Relaxed crystal structures

Ga2SiO3 (P-31m), relaxed in r2SCAN:
{"group": "P-31m", "cell": {"a": 4.602, "c": 8.168}, "sites": [["Ga", "2c", "1/3", "2/3", 0], ["Ga", "2e", 0, 0, 0.2626], ["Si", "2d", "1/3", "2/3", 0.5], ["O", "6k", 0.3641, 0, 0.3803]]}

Ga2SiO3 (Cmc21), relaxed in r2SCAN:
{"group": "Cmc2_1", "cell": {"a": 13.145, "b": 4.369, "c": 5.499}, "sites": [["Ga", "8b", 0.2041, 0.4283, 0.07], ["Si", "4a", 0, 0.2024, 0.3378], ["O", "8b", 0.1005, 0.4212, 0.3301], ["O", "4a", 0, -0.0012, 1.0878]]}

Ga2SiO3 (P21), relaxed in r2SCAN:
{"group": "P2_1", "cell": {"a": 5.295, "b": 4.883, "c": 33.347, "beta": 90.06}, "sites": [["Si", "2a", 0.8329, 0.265, 0.0042], ["Si", "2a", 0.5011, 0.9606, 0.0643], ["Si", "2a", 0.1712, 0.2676, 0.1241], ["Si", "2a", 0.8357, 0.7664, 0.1328], ["Si", "2a", 0.5252, 0.4395, 0.1935], ["O", "2a", 0.9399, 0.5703, 0.011], ["O", "2a", 0.3857, 0.7676, 0.0296], ["O", "2a", 0.7211, 0.1523, 0.0459], ["O", "2a", 0.2825, 0.1556, 0.0823], ["O", "2a", 0.6153, 0.77, 0.0993], ["O", "2a", 0.0616, 0.5716, 0.1172], ["O", "2a", 0.9455, 0.0709, 0.1395], ["O", "2a", 0.3896, 0.2713, 0.1578], ["O", "2a", 0.7267, 0.6536, 0.1748], ["O", "2a", 0.32, 0.6189, 0.2185], ["O", "2a", 0.6717, 0.2217, 0.2211], ["Ga", "2a", 0.1687, 0.5742, 0.2649], ["Ga", "2a", 0.7857, 0.0828, 0.2657], ["O", "2a", 0.1067, 0.2133, 0.2797], ["O", "2a", 0.8466, 0.7159, 0.2756], ["O", "2a", 0.609, 0.2141, 0.3107], ["O", "2a", 0.3486, 0.7163, 0.309], ["Ga", "2a", 0.6759, 0.5857, 0.3224], ["Ga", "2a", 0.2864, 0.0802, 0.3241], ["Ga", "2a", 0.8198, 0.6441, 0.3919], ["Ga", "2a", 0.1434, 0.1474, 0.3932], ["Ga", "2a", 0.3338, 0.6376, 0.4225], ["Ga", "2a", 0.6861, 0.1382, 0.4242], ["Ga", "2a", 0.2697, 0.6287, 0.5004], ["Ga", "2a", 0.7759, 0.6297, 0.5295]]}

Ga2SiO3 (Pnma), relaxed in r2SCAN:
{"group": "Pnma", "cell": {"a": 4.718, "b": 10.5, "c": 7.807}, "sites": [["Ga", "8d", 0.0133, 0.0414, 0.1906], ["Si", "4c", 0.0841, 0.25, 0.864], ["O", "4c", 0.4217, 0.25, 0.8206], ["O", "8d", 0.0021, 0.1196, 0.962]]}

Ga2SiO3 (P63/mmc), no spin, relaxed in r2SCAN:
{"group": "P6_3/mmc", "cell": {"a": 8.126, "c": 10.887}, "sites": [["Ga", "12i", 0.311, 0, 0], ["Si", "6h", 0.4548, 0.9096, 0.25], ["O", "6h", 0.2238, 0.4476, 0.25], ["O", "12k", 0.488, 0.976, 0.6211]]}

Ga2SiO3 (P21), relaxed in r2SCAN:
{"group": "P2_1", "cell": {"a": 5.145, "b": 4.774, "c": 35.252, "beta": 94.37}, "sites": [["Si", "2a", 0.8332, 0.2665, 0.0037], ["Si", "2a", 0.5389, 0.945, 0.0622], ["Si", "2a", 0.2444, 0.2653, 0.1209], ["Si", "2a", 0.9087, 0.765, 0.1281], ["Si", "2a", 0.6338, 0.4237, 0.1873], ["O", "2a", 0.9233, 0.5875, 0.0095], ["O", "2a", 0.3976, 0.7479, 0.0298], ["O", "2a", 0.7456, 0.146, 0.0433], ["O", "2a", 0.3335, 0.1467, 0.0812], ["O", "2a", 0.6793, 0.7452, 0.0944], ["O", "2a", 0.1542, 0.5865, 0.1154], ["O", "2a", -0.0011, 0.0863, 0.1335], ["O", "2a", 0.4733, 0.2431, 0.1545], ["O", "2a", 0.8186, 0.6465, 0.1677], ["O", "2a", 0.4424, 0.6095, 0.212], ["O", "2a", 0.8074, 0.2087, 0.2135], ["Ga", "2a", 0.3161, 0.5474, 0.2561], ["Ga", "2a", 0.9247, 0.0563, 0.2563], ["O", "2a", 0.2682, 0.1744, 0.2685], ["O", "2a", 0.9877, 0.6818, 0.2665], ["O", "2a", 0.7837, 0.1785, 0.3011], ["O", "2a", 0.5067, 0.6786, 0.3004], ["Ga", "2a", 0.8529, 0.5584, 0.3125], ["Ga", "2a", 0.451, 0.0548, 0.3136], ["Ga", "2a", 0.0455, 0.6332, 0.378], ["Ga", "2a", 0.328, 0.1324, 0.3788], ["Ga", "2a", 0.5542, 0.6065, 0.415], ["Ga", "2a", 0.8588, 0.1069, 0.415], ["Ga", "2a", 0.4001, 0.6137, 0.4816], ["Ga", "2a", 0.0814, 0.1138, 0.4816]]}

Ga4Si5O15 (C2), no spin, relaxed in r2SCAN:
{"group": "C2", "cell": {"a": 47.65, "b": 4.976, "c": 5.405, "beta": 97.43}, "sites": [["Si", "4c", 0.2528, 0.2626, 0.8372], ["Si", "4c", 0.295, 0.9729, 0.548], ["Si", "4c", 0.3368, 0.265, 0.2608], ["Si", "4c", 0.343, 0.7642, 0.9346], ["Si", "4c", 0.3854, 0.4527, 0.6658], ["O", "4c", 0.2579, 0.554, 0.9659], ["O", "4c", 0.2707, 0.7821, 0.4059], ["O", "4c", 0.2822, 0.1593, 0.7512], ["O", "4c", 0.3074, 0.1624, 0.3447], ["O", "4c", 0.3197, 0.7873, 0.6899], ["O", "4c", 0.3318, 0.5536, 0.1272], ["O", "4c", 0.348, 0.053, 0.0686], ["O", "4c", 0.3601, 0.2881, 0.5046], ["O", "4c", 0.3725, 0.6617, 0.8521], ["O", "4c", 0.4025, 0.6281, 0.4807], ["O", "4c", 0.4047, 0.2384, 0.8332], ["Ga", "4c", 0.4352, 0.6005, 0.3646], ["Ga", "4c", 0.4362, 0.1103, 0.9915], ["O", "4c", 0.446, 0.2475, 0.3143], ["O", "4c", 0.4442, 0.7509, 0.0643], ["O", "4c", 0.4663, 0.2493, 0.8408], ["O", "4c", 0.4644, 0.752, 0.5877], ["Ga", "4c", 0.4753, 0.6136, 0.9094], ["Ga", "4c", 0.4759, 0.1088, 0.54]]}

Ga2SiO3 (P1), relaxed in r2SCAN:
{"group": "P1", "cell": {"a": 5.337, "b": 4.901, "c": 33.499, "alpha": 90.14, "beta": 89.83, "gamma": 89.99}, "sites": [["Si", "1a", 0.8329, 0.265, 0.0042], ["Si", "1a", 0.4983, 0.9652, 0.0639], ["Si", "1a", 0.166, 0.2692, 0.1232], ["Si", "1a", 0.8307, 0.7684, 0.1319], ["Si", "1a", 0.5173, 0.4457, 0.1921], ["Si", "1a", 0.1669, 0.7648, 0.996], ["Si", "1a", 0.497, 0.4582, 0.9361], ["Si", "1a", 0.8302, 0.7548, 0.8754], ["Si", "1a", 0.167, 0.2559, 0.8681], ["Si", "1a", 0.4753, 0.9254, 0.8071], ["O", "1a", 0.9438, 0.5672, 0.0111], ["O", "1a", 0.3841, 0.7721, 0.0294], ["O", "1a", 0.7178, 0.1553, 0.0456], ["O", "1a", 0.2796, 0.1589, 0.0816], ["O", "1a", 0.6119, 0.7764, 0.0987], ["O", "1a", 0.0517, 0.5695, 0.1163], ["O", "1a", 0.9452, 0.0692, 0.1386], ["O", "1a", 0.3837, 0.2781, 0.1564], ["O", "1a", 0.7185, 0.6588, 0.1736], ["O", "1a", 0.3119, 0.6242, 0.2168], ["O", "1a", 0.6641, 0.2291, 0.2193], ["O", "1a", 0.0557, 0.0667, 0.989], ["O", "1a", 0.6162, 0.2708, 0.9706], ["O", "1a", 0.2813, 0.6533, 0.9544], ["O", "1a", 0.713, 0.6482, 0.9168], ["O", "1a", 0.3771, 0.2616, 0.9026], ["O", "1a", 0.9393, 0.0585, 0.8815], ["O", "1a", 0.0566, 0.5581, 0.8612], ["O", "1a", 0.616, 0.7531, 0.8414], ["O", "1a", 0.2911, 0.1489, 0.827], ["O", "1a", 0.6818, 0.0886, 0.7799], ["O", "1a", 0.3137, 0.7184, 0.7797], ["O", "1a", 0.0987, 0.2233, 0.2773], ["O", "1a", 0.8379, 0.7272, 0.2743], ["O", "1a", 0.6009, 0.2269, 0.3076], ["O", "1a", 0.3366, 0.7294, 0.3059], ["O", "1a", 0.8308, 0.0555, 0.4027], ["O", "1a", 0.0955, 0.5545, 0.4035], ["O", "1a", 0.3313, 0.0565, 0.4332], ["O", "1a", 0.5936, 0.556, 0.4313], ["Ga", "1a", 0.1564, 0.5835, 0.2628], ["Ga", "1a", 0.7805, 0.0927, 0.2636], ["Ga", "1a", 0.6563, 0.5962, 0.3198], ["Ga", "1a", 0.2811, 0.093, 0.3214], ["Ga", "1a", 0.7796, 0.6908, 0.3877], ["Ga", "1a", 0.1513, 0.1886, 0.3889], ["Ga", "1a", 0.2777, 0.6906, 0.4471], ["Ga", "1a", 0.6549, 0.1921, 0.4474], ["Ga", "1a", 0.7741, 0.1638, 0.5176], ["Ga", "1a", 0.1483, 0.5956, 0.5161], ["Ga", "1a", 0.2927, 0.1241, 0.5465], ["Ga", "1a", 0.7017, 0.6756, 0.5487], ["Ga", "1a", 0.2389, 0.6564, 0.5933], ["Ga", "1a", 0.2314, 0.1599, 0.6245], ["Ga", "1a", 0.7575, 0.6581, 0.6229], ["Ga", "1a", 0.7293, 0.1519, 0.6478], ["Ga", "1a", 0.7301, 0.5721, 0.6999], ["Ga", "1a", 0.2358, 0.2105, 0.699], ["Ga", "1a", 0.2471, 0.7051, 0.7276], ["Ga", "1a", 0.7843, 0.0501, 0.7298]]}

Ga2SiO3 (P-1), relaxed in r2SCAN:
{"group": "P-1", "cell": {"a": 5.567, "b": 4.843, "c": 32.812, "alpha": 82.8, "beta": 88.57, "gamma": 88.77}, "sites": [["Si", "2i", 0.1996, 0.2552, 0.0403], ["Si", "2i", 0.8786, 0.7638, 0.0472], ["Si", "2i", 0.5339, 0.3849, 0.1052], ["Si", "2i", 0.1827, 0.6465, 0.1664], ["Si", "2i", 0.8683, 0.1458, 0.1715], ["O", "2i", 0.2769, 0.1911, 0.9944], ["O", "2i", 0.978, 0.0576, 0.0579], ["O", "2i", 0.113, 0.5762, 0.0383], ["O", "2i", 0.4252, 0.2156, 0.0705], ["O", "2i", 0.7249, 0.6115, 0.0851], ["O", "2i", 0.328, 0.5588, 0.127], ["O", "2i", 0.6563, 0.1551, 0.1388], ["O", "2i", 0.1005, -0.0294, 0.1571], ["O", "2i", 0.9424, 0.4637, 0.1742], ["O", "2i", 0.3397, 0.5915, 0.2076], ["O", "2i", 0.7889, 0.0107, 0.2166], ["O", "2i", 0.5909, 0.533, 0.2808], ["O", "2i", 0.3408, 1.0396, 0.2723], ["O", "2i", 0.8385, 1.0071, 0.3065], ["O", "2i", 0.0859, 0.5215, 0.2969], ["Ga", "2i", 0.6527, 0.9015, 0.2639], ["Ga", "2i", 0.3082, 0.4188, 0.2581], ["Ga", "2i", 0.1548, 0.8597, 0.3165], ["Ga", "2i", 0.7975, 0.3658, 0.3206], ["Ga", "2i", 0.2889, 0.8001, 0.3881], ["Ga", "2i", 0.6956, 0.4531, 0.3909], ["Ga", "2i", 0.8536, 0.8775, 0.4225], ["Ga", "2i", 0.2745, 0.2518, 0.4228], ["Ga", "2i", 0.7876, 0.7088, 0.5024], ["Ga", "2i", 0.2857, 0.743, 0.53]]}

Ga2Si2O7 (P-31m), no spin, relaxed in r2SCAN:
{"group": "P-31m", "cell": {"a": 4.826, "c": 6.489}, "sites": [["Ga", "2c", "1/3", "2/3", 0], ["Si", "2e", 0, 0, 0.2538], ["O", "6k", 0.3223, 0, 0.1692], ["O", "1b", 0, 0, 0.5]]}

Ga2SiO3 (P1), relaxed in r2SCAN:
{"group": "P1", "cell": {"a": 5.38, "b": 4.945, "c": 42.564, "alpha": 88.78, "beta": 92.04, "gamma": 89.49}, "sites": [["Si", "1a", 0.833, 0.263, 0.0032], ["Si", "1a", 0.5104, 0.9551, 0.0497], ["Si", "1a", 0.1899, 0.2379, 0.0966], ["Si", "1a", 0.858, 0.7382, 0.1034], ["Si", "1a", 0.5557, 0.4099, 0.1503], ["Si", "1a", 0.1638, 0.7612, 0.9968], ["Si", "1a", 0.4843, 0.479, 0.9495], ["Si", "1a", 0.8057, 0.7888, 0.903], ["Si", "1a", 0.1364, 0.2868, 0.8966], ["Si", "1a", 0.4631, 0.0131, 0.8495], ["Si", "1a", 0.7808, 0.3313, 0.8043], ["Si", "1a", 0.1111, 0.8285, 0.7971], ["Si", "1a", 0.4707, 0.5868, 0.7503], ["O", "1a", 0.9535, 0.5562, 0.0087], ["O", "1a", 0.3931, 0.7691, 0.0221], ["O", "1a", 0.7198, 0.1506, 0.0353], ["O", "1a", 0.2915, 0.1385, 0.0633], ["O", "1a", 0.6358, 0.7627, 0.0767], ["O", "1a", 0.0664, 0.5334, 0.0908], ["O", "1a", 0.9829, 0.0295, 0.1088], ["O", "1a", 0.4188, 0.2489, 0.1218], ["O", "1a", 0.7486, 0.6257, 0.1357], ["O", "1a", 0.3524, 0.5804, 0.1692], ["O", "1a", 0.711, 0.1909, 0.1715], ["O", "1a", 0.044, 0.059, 0.9911], ["O", "1a", 0.6131, 0.2852, 0.9762], ["O", "1a", 0.2658, 0.6606, 0.9636], ["O", "1a", 0.6911, 0.6768, 0.935], ["O", "1a", 0.3658, 0.2937, 0.922], ["O", "1a", 0.926, 0.082, 0.9086], ["O", "1a", 0.0174, 0.5849, 0.8911], ["O", "1a", 0.5871, 0.8117, 0.8758], ["O", "1a", 0.2388, 0.1862, 0.8635], ["O", "1a", 0.6722, 0.2161, 0.8366], ["O", "1a", 0.3526, 0.838, 0.8205], ["O", "1a", 0.914, 0.6175, 0.8106], ["O", "1a", -0.0106, 0.1251, 0.7917], ["O", "1a", 0.5554, 0.3697, 0.7782], ["O", "1a", 0.2041, 0.7281, 0.7624], ["O", "1a", 0.6821, 0.8163, 0.7477], ["O", "1a", 0.157, 0.1855, 0.2174], ["O", "1a", 0.9006, 0.6894, 0.2149], ["O", "1a", 0.6654, 0.1854, 0.2406], ["O", "1a", 0.4085, 0.6886, 0.2388], ["O", "1a", 0.9246, 0.9864, 0.3157], ["O", "1a", 0.1882, 0.486, 0.3161], ["O", "1a", 0.4323, 0.981, 0.3386], ["O", "1a", 0.6923, 0.4805, 0.3375], ["O", "1a", 0.2121, 0.1587, 0.4156], ["O", "1a", 0.9525, 0.6576, 0.4148], ["O", "1a", 0.7157, 0.1554, 0.4366], ["O", "1a", 0.4602, 0.6561, 0.4381], ["Ga", "1a", 0.2135, 0.5442, 0.206], ["Ga", "1a", 0.8401, 1.0547, 0.2068], ["Ga", "1a", 0.7273, 0.5484, 0.2505], ["Ga", "1a", 0.3538, 1.0451, 0.2517], ["Ga", "1a", 0.871, 0.6269, 0.304], ["Ga", "1a", 0.2368, 0.1248, 0.3047], ["Ga", "1a", 0.383, 0.6165, 0.3505], ["Ga", "1a", 0.7506, 0.1172, 0.3501], ["Ga", "1a", 0.2671, 0.5224, 0.404], ["Ga", "1a", 0.8965, 1.0224, 0.4034], ["Ga", "1a", 0.7828, 0.5123, 0.4496], ["Ga", "1a", 0.4095, 1.0165, 0.4497], ["Ga", "1a", 0.3046, 1.1189, 0.504], ["Ga", "1a", 0.455, 0.5734, 0.5287], ["Ga", "1a", 0.4223, 1.0143, 0.5641], ["Ga", "1a", 0.4152, 0.4955, 0.5913], ["Ga", "1a", 0.4156, 0.7017, 0.6465], ["Ga", "1a", 0.1848, 1.0212, 0.6811], ["Ga", "1a", 0.4131, 0.4172, 0.6983], ["Ga", "1a", 0.9159, 0.5103, 0.505], ["Ga", "1a", 0.8764, 0.9887, 0.5284], ["Ga", "1a", 0.9557, 1.0208, 0.5861], ["Ga", "1a", 0.9361, 0.4977, 0.6125], ["Ga", "1a", 0.8123, 0.9701, 0.6415], ["Ga", "1a", 0.8588, 0.44, 0.6746], ["Ga", "1a", 0.9385, 0.7977, 0.7211]]}

Ga2SiO3 (P1), relaxed in r2SCAN:
{"group": "P1", "cell": {"a": 5.384, "b": 4.891, "c": 39.559, "alpha": 90.95, "beta": 93.43, "gamma": 89.4}, "sites": [["Si", "1a", 0.835, 0.265, 0.0036], ["Si", "1a", 0.5229, 0.9671, 0.0537], ["Si", "1a", 0.2135, 0.2713, 0.1044], ["Si", "1a", 0.8821, 0.7741, 0.1117], ["Si", "1a", 0.5904, 0.4564, 0.1623], ["Si", "1a", 0.1653, 0.76, 0.9968], ["Si", "1a", 0.4739, 0.4573, 0.9456], ["Si", "1a", 0.7855, 0.7605, 0.8953], ["Si", "1a", 0.1133, 0.2512, 0.8893], ["Si", "1a", 0.4141, 0.9481, 0.8368], ["Si", "1a", 0.7233, 0.2635, 0.7855], ["Si", "1a", 0.0558, 0.7507, 0.7818], ["O", "1a", 0.9508, 0.5656, 0.0098], ["O", "1a", 0.3988, 0.7694, 0.0243], ["O", "1a", 0.7289, 0.1591, 0.0381], ["O", "1a", 0.3075, 0.1577, 0.0687], ["O", "1a", 0.6543, 0.7832, 0.0831], ["O", "1a", 0.0948, 0.5711, 0.0983], ["O", "1a", 1.0021, 0.0732, 0.1175], ["O", "1a", 0.4462, 0.2844, 0.1318], ["O", "1a", 0.7819, 0.6674, 0.1465], ["O", "1a", 0.3922, 0.637, 0.1827], ["O", "1a", 0.7474, 0.2414, 0.1854], ["O", "1a", 0.0509, 0.0624, 0.9909], ["O", "1a", 0.6116, 0.2727, 0.9744], ["O", "1a", 0.2585, 0.6441, 0.9612], ["O", "1a", 0.6727, 0.6537, 0.9293], ["O", "1a", 0.3495, 0.2594, 0.9163], ["O", "1a", 0.8995, 0.0601, 0.903], ["O", "1a", 0.0021, 0.5552, 0.8833], ["O", "1a", 0.5722, 0.7758, 0.8649], ["O", "1a", 0.1988, 0.1255, 0.8538], ["O", "1a", 0.5854, 0.1596, 0.8179], ["O", "1a", 0.2915, 0.7319, 0.8091], ["O", "1a", 0.8274, 0.5705, 0.7944], ["O", "1a", 0.9702, 0.0706, 0.7809], ["O", "1a", 0.2073, 0.2467, 0.2343], ["O", "1a", 0.9479, 0.7502, 0.232], ["O", "1a", 0.7208, 0.2542, 0.2601], ["O", "1a", 0.4599, 0.7565, 0.2583], ["O", "1a", 0.991, 0.0931, 0.3407], ["O", "1a", 0.2575, 0.5928, 0.3411], ["O", "1a", 0.5029, 0.0956, 0.3659], ["O", "1a", 0.7664, 0.5949, 0.3648], ["O", "1a", 0.3, 0.285, 0.4484], ["O", "1a", 0.0377, 0.7837, 0.4477], ["O", "1a", 0.8083, 0.288, 0.4718], ["O", "1a", 0.5497, 0.7892, 0.4733], ["Ga", "1a", 0.2608, 0.6061, 0.2223], ["Ga", "1a", 0.8864, 0.1164, 0.2231], ["Ga", "1a", 0.783, 0.6243, 0.2706], ["Ga", "1a", 0.4088, 0.1218, 0.2718], ["Ga", "1a", 0.9359, 0.7259, 0.3281], ["Ga", "1a", 0.3029, 0.224, 0.3288], ["Ga", "1a", 0.457, 0.731, 0.3785], ["Ga", "1a", 0.8253, 0.2313, 0.3781], ["Ga", "1a", 0.3521, 0.6488, 0.4361], ["Ga", "1a", 0.98, 0.1486, 0.4354], ["Ga", "1a", 0.8768, 0.6532, 0.4855], ["Ga", "1a", 0.5017, 0.1577, 0.4855], ["Ga", "1a", 0.0191, 0.6737, 0.5452], ["Ga", "1a", 0.4223, 0.2817, 0.5444], ["Ga", "1a", 0.5567, 0.7602, 0.5699], ["Ga", "1a", 0.9871, 0.1646, 0.5713], ["Ga", "1a", 0.4999, 0.2082, 0.6109], ["Ga", "1a", 0.5529, 0.7007, 0.6362], ["Ga", "1a", 0.011, 0.224, 0.6342], ["Ga", "1a", 0.0633, 0.7165, 0.6593], ["Ga", "1a", 0.9919, 0.1513, 0.7002], ["Ga", "1a", 0.5646, 0.7777, 0.6992], ["Ga", "1a", 0.5307, 0.2623, 0.7284], ["Ga", "1a", 0.1422, 0.6185, 0.7249]]}

Ga2SiO3 (P21), relaxed in r2SCAN:
{"group": "P2_1", "cell": {"a": 5.458, "b": 4.967, "c": 32.135, "beta": 88.63}, "sites": [["Si", "2a", 0.8335, 0.2642, 0.004], ["Si", "2a", 0.4884, 0.9754, 0.0661], ["Si", "2a", 0.1444, 0.265, 0.1281], ["Si", "2a", 0.81, 0.7637, 0.1363], ["Si", "2a", 0.4868, 0.4523, 0.1993], ["O", "2a", 0.9573, 0.5544, 0.0116], ["O", "2a", 0.3753, 0.7857, 0.0307], ["O", "2a", 0.7062, 0.1617, 0.047], ["O", "2a", 0.2723, 0.1647, 0.0851], ["O", "2a", 0.6, 0.7876, 0.1019], ["O", "2a", 0.0166, 0.5525, 0.1203], ["O", "2a", 0.9383, 0.0517, 0.1438], ["O", "2a", 0.3512, 0.2895, 0.1629], ["O", "2a", 0.6848, 0.6625, 0.1795], ["O", "2a", 0.2866, 0.6262, 0.2262], ["O", "2a", 0.6347, 0.2363, 0.2264], ["Ga", "2a", 0.1165, 0.5962, 0.2732], ["Ga", "2a", 0.7425, 0.1072, 0.273], ["O", "2a", 0.0464, 0.2442, 0.2895], ["O", "2a", 0.8033, 0.7458, 0.2833], ["O", "2a", 0.5433, 0.2458, 0.3166], ["O", "2a", 0.2978, 0.7486, 0.3165], ["Ga", "2a", 0.6094, 0.6087, 0.3291], ["Ga", "2a", 0.2337, 0.1048, 0.3336], ["Ga", "2a", 0.7657, 0.6698, 0.3982], ["Ga", "2a", 0.0281, 0.1687, 0.4027], ["Ga", "2a", 0.5578, 0.1593, 0.4145], ["Ga", "2a", 0.228, 0.156, 0.473], ["Ga", "2a", 0.4929, 0.652, 0.465], ["Ga", "2a", 1.0339, 0.658, 0.4599]]}

Ga2SiO3 (P1), relaxed in r2SCAN:
{"group": "P1", "cell": {"a": 5.426, "b": 4.889, "c": 43.099, "alpha": 87.16, "beta": 88.33, "gamma": 89.04}, "sites": [["Si", "1a", 0.833, 0.263, 0.0032], ["Si", "1a", 0.4891, 0.9381, 0.0491], ["Si", "1a", 0.1467, 0.2113, 0.0959], ["Si", "1a", 0.8111, 0.7125, 0.1022], ["Si", "1a", 0.4859, 0.369, 0.1486], ["Si", "1a", 0.1678, 0.7595, 0.9972], ["Si", "1a", 0.5109, 0.4895, 0.95], ["Si", "1a", 0.8537, 0.8185, 0.9043], ["Si", "1a", 0.1876, 0.3133, 0.8984], ["Si", "1a", 0.5341, 0.0517, 0.851], ["Si", "1a", 0.8826, 0.3897, 0.8067], ["Si", "1a", 0.208, 0.8677, 0.8008], ["Si", "1a", 0.5284, 0.5918, 0.7511], ["O", "1a", 0.9476, 0.5579, 0.009], ["O", "1a", 0.3839, 0.7556, 0.0222], ["O", "1a", 0.7005, 0.1407, 0.0346], ["O", "1a", 0.2637, 0.1174, 0.063], ["O", "1a", 0.6063, 0.7389, 0.0756], ["O", "1a", 0.0313, 0.5144, 0.0902], ["O", "1a", 0.9287, 0.0065, 0.1078], ["O", "1a", 0.361, 0.2109, 0.1209], ["O", "1a", 0.6842, 0.5882, 0.1339], ["O", "1a", 0.2757, 0.5393, 0.1674], ["O", "1a", 0.6307, 0.1431, 0.1697], ["O", "1a", 0.0551, 0.0644, 0.9918], ["O", "1a", 0.6321, 0.2888, 0.9761], ["O", "1a", 0.2842, 0.6644, 0.9644], ["O", "1a", 0.7183, 0.6964, 0.9354], ["O", "1a", 0.4064, 0.3083, 0.9229], ["O", "1a", 0.9681, 0.1126, 0.9105], ["O", "1a", 0.0759, 0.6187, 0.8932], ["O", "1a", 0.6562, 0.8492, 0.8768], ["O", "1a", 0.3, 0.2146, 0.8654], ["O", "1a", 0.733, 0.2684, 0.8368], ["O", "1a", 0.4436, 0.8793, 0.8225], ["O", "1a", 0.0093, 0.6642, 0.8173], ["O", "1a", 0.0875, 0.1696, 0.7948], ["O", "1a", 0.7106, 0.4713, 0.7777], ["O", "1a", 0.2933, 0.7452, 0.7678], ["O", "1a", 0.6453, 0.8463, 0.7287], ["O", "1a", 0.0569, 0.1243, 0.2147], ["O", "1a", 0.8019, 0.629, 0.2125], ["O", "1a", 0.5537, 0.1187, 0.238], ["O", "1a", 0.2972, 0.6219, 0.2363], ["O", "1a", 0.7761, 0.9145, 0.312], ["O", "1a", 0.0393, 0.4141, 0.3124], ["O", "1a", 0.2721, 0.9036, 0.3348], ["O", "1a", 0.5328, 0.4034, 0.3338], ["O", "1a", 0.0129, 0.0498, 0.4104], ["O", "1a", 0.7538, 0.5491, 0.4099], ["O", "1a", 0.5058, 0.0409, 0.4319], ["O", "1a", 0.2501, 0.5414, 0.4329], ["Ga", "1a", 0.1195, 0.4897, 0.2037], ["Ga", "1a", 0.7457, 1.0004, 0.2045], ["Ga", "1a", 0.6105, 0.4827, 0.2477], ["Ga", "1a", 0.2367, 0.98, 0.2488], ["Ga", "1a", 0.7277, 0.5544, 0.3005], ["Ga", "1a", 0.093, 0.0515, 0.3011], ["Ga", "1a", 0.2164, 0.5329, 0.3464], ["Ga", "1a", 0.5838, 0.0328, 0.3462], ["Ga", "1a", 0.0737, 0.4199, 0.3992], ["Ga", "1a", 0.7028, 0.9208, 0.3987], ["Ga", "1a", 0.5671, 0.3989, 0.4444], ["Ga", "1a", 0.1921, 0.9029, 0.4443], ["Ga", "1a", 0.0588, 0.9943, 0.4978], ["Ga", "1a", 0.2034, 0.4567, 0.5198], ["Ga", "1a", 0.619, 0.8958, 0.5823], ["Ga", "1a", 0.1263, 0.3584, 0.5802], ["Ga", "1a", 0.4676, 0.8251, 0.6401], ["Ga", "1a", 0.1737, 0.046, 0.6822], ["Ga", "1a", 0.4681, 0.2123, 0.718], ["Ga", "1a", 0.6736, 0.3915, 0.4992], ["Ga", "1a", 0.624, 0.8667, 0.5242], ["Ga", "1a", 0.1258, 0.8772, 0.5576], ["Ga", "1a", 0.1791, 0.391, 0.6367], ["Ga", "1a", 0.6668, 0.3718, 0.6068], ["Ga", "1a", 0.7281, 0.3107, 0.6655], ["Ga", "1a", 0.8, 0.7725, 0.6878]]}

Ga2SiO3 (P1), no spin, relaxed in r2SCAN:
{"group": "P1", "cell": {"a": 5.371, "b": 5, "c": 19.403, "alpha": 91.05, "beta": 90.09, "gamma": 89.93}, "sites": [["Si", "1a", 0.833, 0.265, 0.007], ["Si", "1a", 0.4911, 0.987, 0.1145], ["Si", "1a", 0.1693, 0.2941, 0.2182], ["Si", "1a", 0.8383, 0.7988, 0.2335], ["Si", "1a", 0.5199, 0.4914, 0.3357], ["Si", "1a", 0.1655, 0.7649, 1.0017], ["O", "1a", 0.9366, 0.5665, 0.019], ["O", "1a", 0.3693, 0.7661, 0.0628], ["O", "1a", 0.687, 0.1743, 0.075], ["O", "1a", 0.2754, 0.1795, 0.1458], ["O", "1a", 0.6262, 0.8267, 0.1752], ["O", "1a", 0.0402, 0.581, 0.2063], ["O", "1a", 0.9692, 0.0845, 0.2479], ["O", "1a", 0.3949, 0.3239, 0.2726], ["O", "1a", 0.718, 0.7025, 0.305], ["O", "1a", 0.3097, 0.6638, 0.377], ["O", "1a", 0.6664, 0.2823, 0.3829], ["O", "1a", 0.0673, 0.068, 0.9928], ["O", "1a", 0.6528, 0.2422, 0.9403], ["O", "1a", 0.292, 0.6703, 0.93], ["O", "1a", 0.0957, 0.2949, 0.4838], ["O", "1a", 0.848, 0.7971, 0.4775], ["O", "1a", 0.5976, 0.2995, 0.5331], ["O", "1a", 0.3509, 0.8032, 0.5285], ["Ga", "1a", 0.1603, 0.644, 0.4574], ["Ga", "1a", 0.7837, 0.1544, 0.4596], ["Ga", "1a", 0.6638, 0.6622, 0.5542], ["Ga", "1a", 0.2838, 0.1584, 0.5572], ["Ga", "1a", 0.8155, 0.7232, 0.6728], ["Ga", "1a", 0.1312, 0.2157, 0.6748], ["Ga", "1a", 0.3061, 0.711, 0.7085], ["Ga", "1a", 0.6401, 0.2265, 0.7087], ["Ga", "1a", 0.1682, 0.2603, 0.8054], ["Ga", "1a", 0.7838, 0.7083, 0.8038], ["Ga", "1a", 0.2918, 0.7817, 0.8436], ["Ga", "1a", 0.6687, 0.2088, 0.8491]]}

Ga2SiO3 (P-1), relaxed in r2SCAN:
{"group": "P-1", "cell": {"a": 7.323, "b": 7.693, "c": 7.748, "alpha": 110.32, "beta": 103.38, "gamma": 107.21}, "sites": [["Ga", "2i", 0.0426, 0.1657, 0.3312], ["Ga", "2i", 0.3212, 0.1885, 0.0144], ["Ga", "2i", 0.4073, 0.3284, 0.3704], ["Ga", "2i", 0.4452, 0.9098, 0.5957], ["Si", "2i", 0.0066, 0.2882, 0.7335], ["Si", "2i", 0.2466, 0.739, 0.9948], ["O", "2i", 0.1083, 0.1371, 0.7726], ["O", "2i", 0.1234, 0.7985, 0.5024], ["O", "2i", 0.1511, 0.701, 0.1533], ["O", "2i", 0.1666, 0.8788, 0.9072], ["O", "2i", 0.1833, 0.5161, 0.8171], ["O", "2i", 0.4938, 0.8568, 0.1192]]}
